Relaxed point defects in GaAlTe2 (R3m)

Each is one defect in a periodic cell, named by the atoms that it adds and removes. Nearby atoms may have rearranged, and its site needn't be the most stable one. Unless it was free, the lattice is the bulk crystal's, which may come from another functional.

Te in place of one Al atom (Al11Ga12Te25, charge -3), loosely relaxed in r2SCAN+rVV10:
48
Lattice="-8.1487 2.3523 -8.56 -2.0372 -8.2331 -8.56 -10.1858 1.1762 8.56" pbc="T T T"
Te -10.138 -3.357 -13.002
Te -10.171 -5.892 -9.874
Te -12.306 -2.378 -9.819
Te -8.136 -2.3 -9.7
Te -6.05 -5.917 -9.644
Ga -12.202 -4.731 -8.571
Ga -10.296 -1.087 -8.551
Ga -8.168 -4.707 -8.526
Ga -3.993 -4.765 -8.398
Ga -16.43 -4.726 -8.384
Ga -14.285 -1.224 -8.436
Ga -6.123 -1.048 -8.441
Te -8.681 1.854 -6.661
Al -12.152 -4.668 -6.116
Al -8.078 -4.637 -6.071
Al -9.976 -0.581 -6.097
Al -14.212 -1.171 -5.978
Al -6.102 -0.879 -5.957
Al -11.774 2.221 -5.996
Al -3.867 -4.763 -5.927
Al -16.421 -4.739 -5.876
Te -12.087 -2.331 -4.976
Te -6.041 -5.91 -4.903
Te -14.176 -5.816 -4.876
Te -4.116 -2.342 -4.915
Te -8.145 -2.226 -4.925
Te -14.227 1.261 -4.949
Te -10.119 -5.815 -4.824
Te -16.259 -2.323 -4.735
Te -5.822 1.094 -4.318
Te -10.702 0.91 -4.029
Te -2.229 -1.281 -1.644
Te -16.187 2.312 -1.449
Te -12.204 -4.662 -1.318
Te -8.203 -4.729 -1.114
Te -10.202 -1.278 -1.128
Te -14.29 -1.207 -1.112
Te -6.137 -1.224 -1.148
Te -12.317 2.367 -1.127
Ga -8.174 0.028 0.035
Ga -3.978 -0.136 0.074
Ga -12.227 -0.019 0.089
Ga -10.244 -3.612 0.205
Al -8.131 0.068 2.488
Al -12.217 0.021 2.557
Al -10.271 -3.572 2.7
Te -10.13 -1.107 3.752
Ga -10.289 1.028 8.003

Te in place of one Al atom (Al11Ga12Te25, charge -5), loosely relaxed in r2SCAN+rVV10:
48
Lattice="-8.1487 2.3523 -8.56 -2.0372 -8.2331 -8.56 -10.1858 1.1762 8.56" pbc="T T T"
Te -10.118 -3.733 -13.366
Te -10.156 -5.914 -9.898
Te -12.243 -2.383 -9.821
Te -6.085 -5.863 -9.672
Te -8.141 -2.266 -9.693
Ga -12.154 -4.743 -8.57
Ga -8.188 -4.669 -8.554
Ga -14.29 -1.295 -8.48
Ga -10.265 -1.003 -8.514
Ga -16.506 -4.874 -8.434
Ga -3.466 -7.677 -7.752
Te -7.849 1.055 -7.001
Al -12.113 -4.674 -6.12
Al -8.114 -4.655 -6.095
Al -9.73 -0.575 -6.12
Al -3.9 -4.842 -6.01
Al -14.161 -1.217 -6.022
Al -5.989 -0.932 -5.962
Al -16.405 -4.85 -5.912
Te -12.066 -2.357 -4.95
Te -14.228 1.224 -5.027
Te -14.12 -5.873 -4.916
Te -6.099 -5.865 -4.88
Te -8.063 -2.301 -4.897
Te -10.119 -5.872 -4.827
Te -4.018 -2.473 -4.804
Te -16.235 -2.38 -4.805
Te -10.599 1.078 -4.309
Te -5.56 0.926 -4.156
Te -16.049 2.224 -1.587
Te -2.234 -1.134 -1.438
Te -14.27 -1.246 -1.295
Te -10.275 -1.286 -1.197
Te -6.315 -1.311 -1.227
Te -8.22 -4.811 -1.109
Te -12.251 2.355 -1.099
Te -12.229 -4.911 -1.029
Ga -12.311 -0.07 0.04
Ga -4.227 -0.134 -0.034
Ga -8.268 -0.008 0.007
Ga -14.18 -3.5 0.095
Ga -16.235 0.186 0.074
Ga -10.248 -3.604 0.171
Al -3.7 0.051 2.388
Al -12.25 -0.049 2.527
Al -8.173 -0.003 2.474
Al -10.236 -3.603 2.642
Te -10.174 -1.175 3.764

Te in place of one Al atom (Al11Ga12Te25, charge -2, atomic moments summing to 0.6 μB), loosely relaxed in r2SCAN+rVV10:
48
Lattice="-8.1487 2.3523 -8.56 -2.0372 -8.2331 -8.56 -10.1858 1.1762 8.56" pbc="T T T"
Te -10.168 -3.508 -13.146
Te -10.169 -5.905 -9.828
Te -12.266 -2.383 -9.832
Te -6.072 -5.902 -9.669
Te -8.139 -2.306 -9.701
Ga -12.201 -4.717 -8.56
Ga -8.167 -4.701 -8.507
Ga -14.259 -1.266 -8.453
Ga -10.261 -1.103 -8.544
Ga -16.441 -4.778 -8.432
Ga -4.015 -4.77 -8.398
Te -8.081 1.463 -6.648
Al -12.168 -4.681 -6.1
Al -10.104 -0.896 -6.053
Al -8.12 -4.661 -6.049
Al -14.251 -1.245 -5.997
Al -6.216 -0.798 -6.021
Al -16.441 -4.807 -5.904
Al -3.915 -4.767 -5.927
Te -14.183 -5.854 -4.884
Te -12.147 -2.359 -4.863
Te -4.171 -2.354 -4.939
Te -8.137 -2.279 -4.879
Te -14.293 1.17 -4.881
Te -6.105 -5.883 -4.837
Te -10.155 -5.85 -4.81
Te -16.308 -2.376 -4.772
Te -10.446 1.11 -4.384
Te -5.713 1.015 -4.199
Te -2.232 -1.274 -1.561
Te -16.166 2.265 -1.521
Te -12.222 -4.727 -1.272
Te -14.244 -1.259 -1.178
Te -10.187 -1.26 -1.2
Te -8.182 -4.755 -1.135
Te -6.134 -1.236 -1.109
Te -12.284 2.339 -1.14
Ga -12.21 -0.054 0.066
Ga -4.001 -0.078 0.072
Ga -8.187 -0.001 0.056
Ga -16.237 0.078 0.068
Ga -10.226 -3.601 0.151
Al -12.258 -0.023 2.541
Al -8.195 0.025 2.517
Al -10.3 -3.59 2.648
Al -3.98 -0.06 2.579
Te -10.192 -1.158 3.775
Ga -10.236 0.961 8.022

Te in place of one Al atom (Al11Ga12Te25, charge -4, atomic moments summing to 0.6 μB), relaxed in r2SCAN+rVV10:
48
Lattice="-8.1487 2.3523 -8.56 -2.0372 -8.2331 -8.56 -10.1858 1.1762 8.56" pbc="T T T"
Te -10.13 -3.727 -13.409
Te -10.183 -5.911 -9.873
Te -12.255 -2.383 -9.811
Te -6.101 -5.876 -9.725
Te -8.124 -2.297 -9.709
Ga -12.196 -4.744 -8.554
Ga -8.186 -4.696 -8.559
Ga -10.264 -1.03 -8.573
Ga -4.03 -4.684 -8.477
Ga -14.305 -1.272 -8.473
Ga -16.456 -4.86 -8.411
Ga -3.479 -7.599 -7.712
Te -7.779 1.12 -7.059
Al -9.751 -0.638 -6.19
Al -12.147 -4.665 -6.095
Al -8.124 -4.669 -6.097
Al -3.921 -4.811 -6.015
Al -14.174 -1.198 -6.008
Al -5.971 -1.007 -5.954
Al -16.39 -4.836 -5.894
Te -12.052 -2.323 -4.959
Te -14.213 1.235 -4.957
Te -14.141 -5.88 -4.869
Te -6.103 -5.863 -4.876
Te -8.078 -2.305 -4.906
Te -10.136 -5.87 -4.824
Te -3.996 -2.459 -4.767
Te -16.237 -2.378 -4.788
Te -10.451 1.121 -4.415
Te -5.684 0.958 -4.221
Te -2.201 -1.121 -1.417
Te -16.212 2.221 -1.381
Te -14.234 -1.248 -1.317
Te -10.252 -1.281 -1.203
Te -6.303 -1.305 -1.25
Te -8.217 -4.824 -1.114
Te -12.27 2.329 -1.141
Te -12.237 -4.874 -1.038
Ga -12.278 -0.073 0.047
Ga -4.223 -0.125 -0.046
Ga -8.247 -0.017 0.015
Ga -16.164 0.02 0.085
Ga -10.238 -3.596 0.165
Al -3.745 0.05 2.39
Al -12.23 -0.046 2.538
Al -8.147 -0.004 2.486
Al -10.227 -3.595 2.634
Te -10.155 -1.174 3.77

One interstitial Ga atom (Al32Ga33Te64, charge +1), relaxed in r2SCAN+rVV10:
129
Lattice="-16.2973 0 0 -8.1487 -14.1139 0 -8.1487 -4.7046 17.12" pbc="T T T"
Ga -24.437 -14.116 0.096
Ga -20.381 -14.116 0.096
Ga -16.366 -14.087 0.14
Ga -12.144 -14.084 0.14
Ga -22.409 -10.601 0.097
Ga -18.344 -10.595 0.095
Ga -14.26 -10.59 0.099
Ga -10.18 -10.594 0.097
Ga -20.378 -7.138 0.131
Ga -16.299 -7.063 0.096
Ga -12.223 -7.061 0.1
Ga -8.137 -7.14 0.137
Ga -18.272 -3.491 0.128
Ga -14.262 -3.526 0.095
Ga -10.245 -3.487 0.135
Ga -6.101 -3.537 0.282
Al -24.442 -14.119 2.573
Al -20.366 -14.118 2.573
Al -16.312 -14.111 2.615
Al -12.197 -14.11 2.616
Al -22.407 -10.593 2.574
Al -18.331 -10.595 2.571
Al -14.258 -10.589 2.575
Al -10.182 -10.589 2.574
Al -20.369 -7.084 2.607
Al -16.291 -7.065 2.572
Al -12.223 -7.063 2.576
Al -8.143 -7.083 2.612
Al -18.315 -3.524 2.605
Al -14.257 -3.532 2.571
Al -10.198 -3.523 2.61
Al -6.107 -3.536 2.737
Te -20.368 -11.766 3.826
Te -16.293 -11.753 3.844
Te -12.218 -11.751 3.841
Te -8.147 -11.767 3.827
Te -18.318 -8.25 3.836
Te -14.257 -8.239 3.832
Te -10.194 -8.243 3.842
Te -16.281 -4.717 3.835
Te -12.231 -4.715 3.839
Te -14.254 -1.18 3.823
Te -6.105 -8.256 3.86
Te -8.182 -4.732 3.87
Te -4.032 -4.734 3.867
Te -10.196 -1.176 3.862
Te -2.015 -1.179 3.861
Te -6.106 -1.141 3.869
Te -24.45 -14.107 7.331
Te -20.377 -14.109 7.331
Te -16.316 -14.111 7.306
Te -12.216 -14.109 7.306
Te -22.414 -10.581 7.329
Te -18.352 -10.588 7.305
Te -14.267 -10.584 7.315
Te -10.179 -10.585 7.307
Te -20.392 -7.062 7.308
Te -8.146 -7.058 7.305
Te -16.312 -7.044 7.308
Te -12.223 -7.044 7.309
Te -18.34 -3.504 7.309
Te -14.267 -3.508 7.304
Te -10.193 -3.506 7.309
Te -6.119 -3.521 7.326
Ga -24.449 -16.459 8.595
Ga -20.38 -16.461 8.596
Ga -16.306 -16.453 8.59
Ga -12.228 -16.451 8.59
Ga -22.413 -12.93 8.602
Ga -18.34 -12.928 8.596
Ga -14.266 -12.948 8.554
Ga -10.19 -12.927 8.595
Ga -20.375 -9.405 8.595
Ga -16.317 -9.403 8.555
Ga -12.217 -9.404 8.555
Ga -8.154 -9.401 8.594
Ga -18.359 -5.862 8.553
Ga -14.268 -5.86 8.554
Ga -10.175 -5.862 8.555
Ga -6.12 -5.876 8.589
Al -14.265 -13.021 11.022
Al -16.337 -9.421 11.023
Al -12.193 -9.42 11.023
Al -18.415 -5.832 11.024
Al -14.265 -5.834 11.022
Al -10.118 -5.832 11.026
Al -28.525 -16.457 11.068
Al -24.451 -16.459 11.073
Al -20.374 -16.458 11.073
Al -16.299 -16.46 11.068
Al -26.484 -12.931 11.072
Al -22.412 -12.934 11.078
Al -18.339 -12.932 11.074
Al -24.445 -9.405 11.071
Al -20.378 -9.404 11.073
Al -22.413 -5.871 11.066
Te -14.265 -10.626 12.229
Te -16.337 -7.029 12.236
Te -12.195 -7.03 12.241
Te -24.451 -14.11 12.337
Te -20.373 -14.108 12.338
Te -16.302 -14.113 12.335
Te -12.224 -14.11 12.335
Te -22.411 -10.581 12.337
Te -18.337 -10.577 12.343
Te -10.19 -10.577 12.339
Te -20.382 -7.05 12.332
Te -8.146 -7.05 12.33
Te -18.342 -3.519 12.335
Te -14.263 -3.525 12.34
Te -10.186 -3.519 12.334
Te -6.114 -3.521 12.329
Ga -14.273 -8.229 14.178
Te -28.525 -16.477 15.934
Te -24.449 -16.477 15.943
Te -20.371 -16.475 15.942
Te -16.295 -16.475 15.936
Te -14.259 -12.953 15.93
Te -26.488 -12.945 15.936
Te -22.409 -12.943 15.943
Te -18.33 -12.943 15.944
Te -24.448 -9.415 15.937
Te -20.369 -9.411 15.943
Te -22.411 -5.885 15.933
Te -18.339 -5.881 15.932
Te -10.179 -5.884 15.928
Te -16.295 -9.418 16.075
Te -12.217 -9.42 16.061
Te -14.256 -5.879 16.084
